Relaxed surfaces of GaInO3 (C2/m)

Miller indices refer to the conventional cell with roughly a = 12.9 Å, b = 3.2 Å, c = 6.0 Å, beta = 102.5°. A slab's termination, or an adsorbate's site, needn't be the most stable one. Unless it was free, the lattice is the bulk crystal's, which may come from another functional.

A (100) slab (4 Ga, 4 In and 12 O atoms), relaxed in r2SCAN:
20
Lattice="3.2262 0 0 0 6.0188 0 0 0 25.0407" pbc="T T F"
O 0 0.489 7.224
O 0 3.242 7.254
In 1.613 1.862 7.517
Ga 0 4.882 8.111
O 1.613 4.9 9.079
O 1.613 1.837 9.641
Ga 0 1.898 10.578
In 1.613 4.858 11.249
O 0 3.513 11.413
O 0 0.306 11.528
O 1.613 5.057 13.513
O 1.613 1.851 13.628
In 0 0.505 13.791
Ga 1.613 3.465 14.463
O 0 3.526 15.399
O 0 0.464 15.961
Ga 1.613 0.482 16.93
In 0 3.502 17.524
O 1.613 2.122 17.787
O 1.613 4.874 17.816

A (20-1) slab (6 Ga, 6 In and 18 O atoms), relaxed in r2SCAN:
30
Lattice="3.2262 0 0 1.6131 7.8927 0 0 0 27.787" pbc="T T F"
O 3.226 5.24 7.315
Ga 1.613 4.539 7.828
O 3.226 0.029 7.98
O 1.613 2.781 8.127
In 3.226 6.921 8.776
In 3.226 1.807 9.065
O 1.613 5.578 9.593
O 1.613 0.747 10.221
O 3.226 3.426 10.529
Ga 1.613 4.249 10.911
Ga 1.613 0.692 12.053
O 3.226 1.468 12.61
O 3.226 6.876 12.724
O 1.613 4.274 12.778
In 3.226 3.197 13.873
In 1.613 6.193 13.914
O 3.226 5.116 15.009
O 1.613 2.515 15.063
O 3.226 0.03 15.177
Ga 1.613 0.806 15.734
Ga 3.226 5.142 16.876
O 1.613 5.964 17.258
O 1.613 0.751 17.566
O 3.226 3.812 18.194
In 1.613 7.584 18.722
In 1.613 2.469 19.011
O 3.226 6.61 19.66
O 3.226 1.468 19.807
Ga 3.226 4.851 19.959
O 1.613 4.15 20.472

A (11-2) slab (10 Ga, 10 In and 30 O atoms), relaxed in r2SCAN:
50
Lattice="6.6886 0 0 2.7573 8.382 0 0 0 25.3624" pbc="T T F"
O 1.058 2.9 8.147
Ga 1.966 4.793 8.13
O 6.751 5.209 8.065
O 2.324 6.624 8.184
O 4.968 8.034 8.159
O 4.661 0.904 8.407
In 2.728 1.718 8.381
O 3.504 3.82 8.36
In 6.913 7.246 8.416
Ga 3.669 7.338 9.248
Ga 6.647 3.801 9.298
O 0.488 0.451 10.346
O 8.119 4.653 10.366
O 4.169 6.002 10.446
In 5.089 0.951 10.501
In 3.508 3.976 10.493
O 7.034 7.379 10.531
O 3.028 1.864 10.552
O 5.546 3.148 10.559
Ga 1.668 1.181 11.603
Ga 7.654 6.03 11.558
In 4.316 6.263 12.533
O 5.283 1.192 12.587
O 1.231 2.686 12.64
O 3.814 4.103 12.653
O 6.342 5.336 12.71
O 2.237 6.752 12.723
In 5.84 3.176 12.829
O 4.874 8.246 12.775
Ga 2.502 3.409 13.805
Ga 8.488 8.258 13.759
O 3.122 2.06 14.832
O 4.61 6.291 14.804
O 7.129 7.575 14.811
In 2.309 0.105 14.861
O 5.987 3.437 14.917
In 6.648 5.463 14.869
O 0.222 0.606 15.017
O 2.037 4.786 14.997
Ga 6.487 2.101 16.115
Ga 3.509 5.638 16.064
In 3.243 2.193 16.946
O 2.738 0.153 16.955
O 6.652 5.618 17.002
In 7.428 7.72 16.981
O 5.188 1.405 17.203
O 1.143 2.815 17.178
Ga 8.19 4.646 17.232
O 2.409 6.539 17.215
O 3.405 4.229 17.297

A (11-1) slab (8 Ga, 8 In and 24 O atoms), relaxed in r2SCAN:
40
Lattice="6.6886 0 0 1.9792 6.5359 0 0 0 25.237" pbc="T T F"
O 4.771 0.662 7.038
O 0.767 2.53 7.61
In 5.467 2.392 7.934
O 3.55 3.321 8.139
Ga 7.022 5.856 8.097
O 5.87 4.626 8.697
Ga 2.086 2.343 8.797
In 3.785 5.223 8.939
O 1.821 5.981 9.177
O 2.51 0.63 9.46
O 5.518 2.02 10.053
O 1.695 3.335 10.415
Ga 6.106 0.44 10.732
In 6.32 3.838 10.749
O 4.233 4.714 10.987
O 6.773 5.894 11.495
In 2.768 0.243 11.576
Ga 2.916 3.644 11.767
O 0.719 0.765 11.993
O 3.443 2.029 12.424
O 6.358 3.398 12.813
O 2.393 4.663 13.244
Ga 6.885 1.784 13.47
In 7.033 5.184 13.661
O 5.007 6.07 13.742
O 5.568 0.714 14.25
In 3.481 1.59 14.488
Ga 3.695 4.988 14.505
O 1.417 2.093 14.822
O 4.283 3.408 15.184
O 7.291 4.797 15.777
O 3.271 5.983 16.06
In 6.016 0.205 16.298
Ga 1.026 3.085 16.44
O 3.931 0.801 16.54
O 6.251 2.107 17.098
Ga 4.759 6.107 17.141
In 4.334 3.035 17.303
O 2.346 2.897 17.627
O 5.03 4.766 18.199

A (111) slab (8 Ga, 8 In and 24 O atoms), relaxed in r2SCAN:
40
Lattice="6.6886 0 0 0.423 6.8159 0 0 0 23.8848" pbc="T T F"
O 4.082 1.886 7.139
O 1.974 4.087 7.184
O 6.311 6.261 7.2
In 1.519 6.076 7.816
In 4.033 3.725 7.929
Ga 4.619 0.416 8.03
Ga 0.881 2.942 7.987
O 3.672 5.867 8.412
O 1.151 1.29 8.55
O 6.086 3.727 8.719
O 5.004 0.983 9.842
O 3.213 3.401 9.875
O 1.144 5.658 9.954
Ga 6.532 4.4 10.412
In 0.339 0.93 10.522
In 3.237 5.386 10.617
Ga 3.75 1.923 10.818
O 2.453 0.648 11.248
O 0.326 2.894 11.315
O 5.245 5.308 11.372
O 4.241 2.569 12.513
O 6.611 0.413 12.637
O 2.472 4.983 12.57
Ga 5.737 5.954 13.067
In 6.25 2.491 13.268
In 2.036 0.131 13.363
Ga 2.955 3.477 13.473
O 1.654 2.219 13.931
O 4.06 0.078 14.043
O 6.274 4.476 14.01
O 3.4 4.15 15.166
O 1.647 6.587 15.335
O 5.815 2.01 15.473
Ga 4.445 0.645 15.855
Ga 1.917 4.935 15.898
In 5.454 4.152 15.956
In 1.28 1.801 16.068
O 3.176 1.616 16.684
O 0.824 3.79 16.701
O 5.405 5.991 16.746

A (20-3) slab (12 Ga, 12 In and 36 O atoms), relaxed in r2SCAN with the first 28 atoms held:
60
Lattice="3.2262 0 0 1.6131 19.1637 0 0 0 28.4996" pbc="T T F"
Ga 1.613 17.546 11.651
O 3.226 18.489 11.676
In 1.613 1.46 11.997
O 1.613 3.703 11.988
O 1.613 8.019 12.522
In 1.613 10.262 12.512
O 1.613 12.396 12.834
Ga 3.226 13.339 12.858
O 1.613 16.514 13.155
O 3.226 1.385 13.349
Ga 1.613 4.56 13.646
O 3.226 5.503 13.671
In 3.226 7.637 13.993
O 3.226 9.88 13.983
O 3.226 14.196 14.517
In 3.226 16.439 14.507
O 3.226 18.573 14.829
Ga 3.226 0.352 14.853
O 1.613 3.527 15.151
O 1.613 7.562 15.344
Ga 3.226 10.737 15.642
O 1.613 11.68 15.666
In 1.613 13.814 15.988
O 1.613 16.057 15.978
O 3.226 1.209 16.512
In 3.226 3.452 16.502
O 3.226 5.586 16.824
Ga 1.613 6.529 16.848
O 1.613 2.024 8.147
O 3.226 15.304 8.349
O 1.613 18.659 8.369
Ga 3.226 1.391 8.633
In 3.226 17.379 8.759
O 1.613 12.412 9.245
In 1.613 14.58 9.503
O 1.613 5.468 10.123
O 3.226 7.908 10.075
Ga 3.226 12.065 10.103
O 1.613 16.635 10.111
O 3.226 1.947 10.525
In 3.226 4.218 10.614
Ga 1.613 7.344 10.578
O 3.226 13.848 11.002
O 3.226 10.661 11.216
O 3.226 13.414 17.284
O 3.226 10.227 17.498
In 1.613 0.694 17.886
Ga 1.613 16.732 17.922
O 1.613 2.964 17.974
O 1.613 7.44 18.388
Ga 3.226 12.01 18.396
O 3.226 16.167 18.424
O 1.613 18.607 18.377
In 1.613 9.495 18.996
O 1.613 11.664 19.255
In 3.226 6.697 19.741
Ga 1.613 3.521 19.867
O 1.613 5.417 20.13
O 3.226 8.772 20.15
O 3.226 2.888 20.352

A (20-3) slab (18 Ga, 18 In and 54 O atoms), relaxed in r2SCAN with the first 26 atoms held:
90
Lattice="3.2262 0 0 1.6131 19.1637 0 0 0 34.4851" pbc="T T F"
O 3.226 18.573 14.829
Ga 3.226 0.352 14.853
O 1.613 3.527 15.151
O 1.613 7.562 15.344
Ga 3.226 10.737 15.642
O 1.613 11.68 15.666
In 1.613 13.814 15.988
O 1.613 16.057 15.978
O 3.226 1.209 16.512
In 3.226 3.452 16.502
O 3.226 5.586 16.824
Ga 1.613 6.529 16.848
O 3.226 9.704 17.146
O 3.226 13.739 17.339
Ga 1.613 16.913 17.637
O 3.226 17.857 17.661
In 1.613 0.827 17.983
O 1.613 3.07 17.973
O 1.613 7.386 18.507
In 1.613 9.629 18.497
O 1.613 11.763 18.819
Ga 3.226 12.706 18.844
O 1.613 15.881 19.141
O 3.226 0.752 19.334
Ga 1.613 3.927 19.632
O 3.226 4.87 19.656
O 1.613 2.059 8.109
O 3.226 15.396 8.44
O 1.613 18.714 8.509
Ga 3.226 1.444 8.6
In 3.226 17.459 8.969
O 1.613 12.451 9.226
In 1.613 14.645 9.551
O 3.226 7.918 10.028
Ga 3.226 12.084 10.061
O 1.613 5.477 10.275
O 1.613 16.66 10.282
O 3.226 2.072 10.5
Ga 1.613 7.367 10.55
In 3.226 4.254 10.76
O 3.226 13.842 11.001
O 3.226 10.692 11.202
O 3.226 18.59 11.49
Ga 1.613 17.684 11.783
In 1.613 1.533 11.924
O 1.613 3.649 12.158
O 1.613 8.021 12.476
In 1.613 10.236 12.484
Ga 3.226 13.314 12.82
O 1.613 12.406 12.894
O 1.613 16.593 13.219
O 3.226 1.245 13.274
O 3.226 5.55 13.562
Ga 1.613 4.622 13.705
In 3.226 7.682 13.937
O 3.226 9.9 13.975
O 3.226 14.228 14.468
In 3.226 16.447 14.558
In 3.226 6.995 19.927
O 3.226 9.215 20.017
O 3.226 13.542 20.51
In 3.226 15.76 20.548
Ga 1.613 18.821 20.78
O 3.226 17.893 20.923
O 1.613 3.034 21.211
O 1.613 6.85 21.266
O 1.613 11.036 21.591
Ga 3.226 10.128 21.665
In 1.613 13.207 22.002
O 1.613 15.422 22.009
O 3.226 0.63 22.327
In 3.226 2.746 22.561
Ga 1.613 5.759 22.702
O 3.226 4.852 22.995
O 3.226 12.751 23.283
O 3.226 9.6 23.484
In 1.613 0.025 23.725
Ga 1.613 16.076 23.936
O 1.613 2.207 23.985
O 1.613 6.782 24.203
O 1.613 17.966 24.211
Ga 3.226 11.358 24.424
O 3.226 15.524 24.457
In 1.613 8.798 24.934
O 1.613 10.992 25.259
In 3.226 5.983 25.516
Ga 1.613 2.835 25.886
O 1.613 4.728 25.976
O 3.226 8.047 26.045
O 3.226 2.22 26.377

A (112) slab (10 Ga, 10 In and 30 O atoms), relaxed in r2SCAN:
50
Lattice="6.6886 0 0 -0.3551 8.8167 0 0 0 24.7517" pbc="T T F"
O 5.446 2.944 7.007
O 0.139 0.103 7.81
In 0.388 2.182 7.875
Ga 4.148 2.92 8.255
O 2.354 2.543 8.427
O 3.37 7.408 8.424
O 1.324 5.869 8.667
In 1.322 7.953 8.818
Ga 4.894 8.33 8.758
O 4.407 4.584 9.161
O 4.674 1.246 9.252
Ga 3.001 5.751 9.634
In 6.462 5.028 9.82
O 0.041 2.833 9.931
O 5.97 7.24 9.878
O 1.91 0.345 10.545
In 2.09 2.481 10.714
Ga 5.438 1.827 10.845
O 1.904 4.642 10.813
O 3.387 6.959 11.146
O 4.058 2.835 11.528
In 5.396 7.255 11.933
Ga 2.17 8.09 11.939
O 5.886 5.082 11.956
O 5.841 0.582 12.07
O 1.243 2.752 12.681
Ga 4.559 4.061 12.813
In 1.334 4.897 12.819
O 0.844 7.069 12.795
O 3.026 0.5 13.223
O 3.343 5.192 13.606
Ga 1.647 1.507 13.907
O 4.825 7.509 13.938
In 4.995 0.854 14.037
O 5.175 2.99 14.207
O 0.355 0.502 14.821
O 0.76 4.911 14.874
In 0.267 7.123 14.932
Ga 3.728 6.4 15.118
O 2.411 2.088 15.5
O 2.323 7.567 15.59
In 5.407 4.199 15.934
Ga 1.835 3.821 15.994
O 5.405 6.283 16.085
O 4.731 0.791 16.324
O 3.36 4.743 16.328
Ga 2.937 0.415 16.497
In 0.008 1.153 16.877
O 0.257 3.231 16.942
O 1.638 0.391 17.745

A (11-3) slab (14 Ga, 14 In and 42 O atoms), relaxed in r2SCAN:
70
Lattice="6.6886 0 0 -3.1533 10.8354 0 0 0 26.9764" pbc="T T F"
O 2.107 0.305 7.484
O 2.83 10.286 7.859
O 0.939 8.334 8.034
Ga 2.795 8.492 8.199
In 0.624 10.389 8.178
O 4.083 7.303 8.523
Ga 0.801 0.217 8.724
O 1.608 5.767 8.817
In 3.489 5.137 9.019
O 3.016 3.043 9.294
O 5.404 4.384 9.275
O 0.308 1.801 9.551
Ga 0.914 7.208 9.56
In 4.945 2.365 9.794
O 4.264 0.379 10.013
O -1.798 9.873 10.114
O 2.245 8.534 10.335
Ga 1.657 2.735 10.463
In 4.333 7.852 10.597
O -0.347 7.08 10.86
O 3.814 5.813 11.116
O 1.233 4.338 11.339
In -0.831 4.91 11.287
Ga 1.749 10.086 11.316
O 5.112 2.974 11.781
O 2.145 1.664 11.904
O 6.173 0.239 12.245
In -1.579 10.522 12.15
Ga 2.472 5.34 12.304
O 0.44 9.671 12.575
O -2.091 8.442 12.677
O 2.001 7.05 12.92
Ga 5.705 1.854 13.063
In -0.069 7.568 13.08
O -0.68 5.587 13.273
O 2.946 4.278 13.703
In 2.336 2.297 13.896
Ga 3.25 8.011 13.914
O 0.265 2.815 14.056
O 4.357 1.423 14.299
O 1.826 0.194 14.401
Ga -0.206 4.525 14.672
O 2.782 9.626 14.731
In 0.692 10.178 14.826
O 0.121 8.201 15.072
O 3.843 6.891 15.195
O 1.033 5.527 15.638
In 3.097 4.955 15.69
Ga -2.636 10.614 15.661
O 5.141 4.052 15.86
O 2.613 2.785 16.116
In 4.622 2.013 16.38
Ga 0.61 7.13 16.513
O 0.021 1.331 16.642
O 0.911 10.828 16.862
O -1.998 9.486 16.963
In 4.009 7.5 17.183
Ga 1.353 2.657 17.417
O 1.958 8.064 17.425
O 3.551 5.481 17.701
O -0.749 6.822 17.682
In -1.223 4.728 17.957
O 0.659 4.098 18.16
Ga 1.465 9.648 18.253
O 4.872 2.562 18.453
Ga 6.16 1.373 18.778
In -1.511 10.311 18.799
O 1.328 1.531 18.943
O 2.972 10.415 19.117
O 0.16 9.56 19.493
